Relaxed point defects in SrCrN2 (P21/c)

Each is one defect in a periodic cell, named by the atoms that it adds and removes. Nearby atoms may have rearranged, and its site needn't be the most stable one. Unless it was free, the lattice is the bulk crystal's, which may come from another functional.

One interstitial He atom (Cr12HeN24Sr12), relaxed in r2SCAN with the lattice free:
49
Lattice="2.1982 -7.4496 -5.191 -6.1023 -7.5412 0.0145 -13.758 -15.0205 -10.4936" pbc="T T T"
Sr -11.261 -21.911 -14.061
Cr -16.198 -25.277 -13.501
N -10.773 -19.452 -13.521
N -17.43 -24.236 -12.671
N -14.554 -25.616 -12.629
Cr -9.137 -19.808 -12.649
Sr -13.905 -23.125 -12.037
Sr -12.381 -19.356 -11.46
N -15.373 -20.353 -10.997
Cr -11.23 -16.101 -10.996
N -18.023 -21.913 -10.934
N -9.29 -20.329 -10.941
N -11.974 -21.84 -10.761
N -9.55 -15.695 -10.208
Cr -16.369 -21.538 -10.097
Cr -10.322 -21.44 -9.988
N -12.193 -17.216 -9.971
Sr -15.212 -18.201 -9.554
Sr -9.157 -18.146 -9.514
Sr -7.484 -14.358 -8.775
N -10.308 -13.511 -8.372
Cr -12.354 -17.725 -8.273
N -4.225 -13.371 -8.285
N -6.979 -11.888 -8.25
N -10.709 -18.088 -7.423
N -13.373 -16.565 -7.364
N -7.388 -16.522 -7.364
Cr -5.323 -12.256 -7.413
Sr -10.223 -15.613 -6.854
Sr -2.484 -11.826 -6.158
Sr -8.522 -11.88 -6.144
N -5.501 -12.779 -5.721
Cr -7.318 -8.554 -5.649
Cr -1.287 -8.511 -5.644
N -8.13 -14.359 -5.485
N -8.353 -9.715 -4.753
N -5.681 -8.162 -4.829
N 0.371 -8.112 -4.836
Cr -6.438 -13.934 -4.731
N -2.183 -9.751 -4.706
Sr -5.283 -10.67 -4.212
Sr -3.736 -6.848 -3.517
N -3.103 -4.411 -3.052
Cr -8.52 -10.229 -3.047
He -1.762 -7.823 -3.045
N -0.234 -5.828 -3.034
N -6.895 -10.594 -2.168
Cr -1.444 -4.788 -2.198
Sr -6.395 -8.127 -1.688
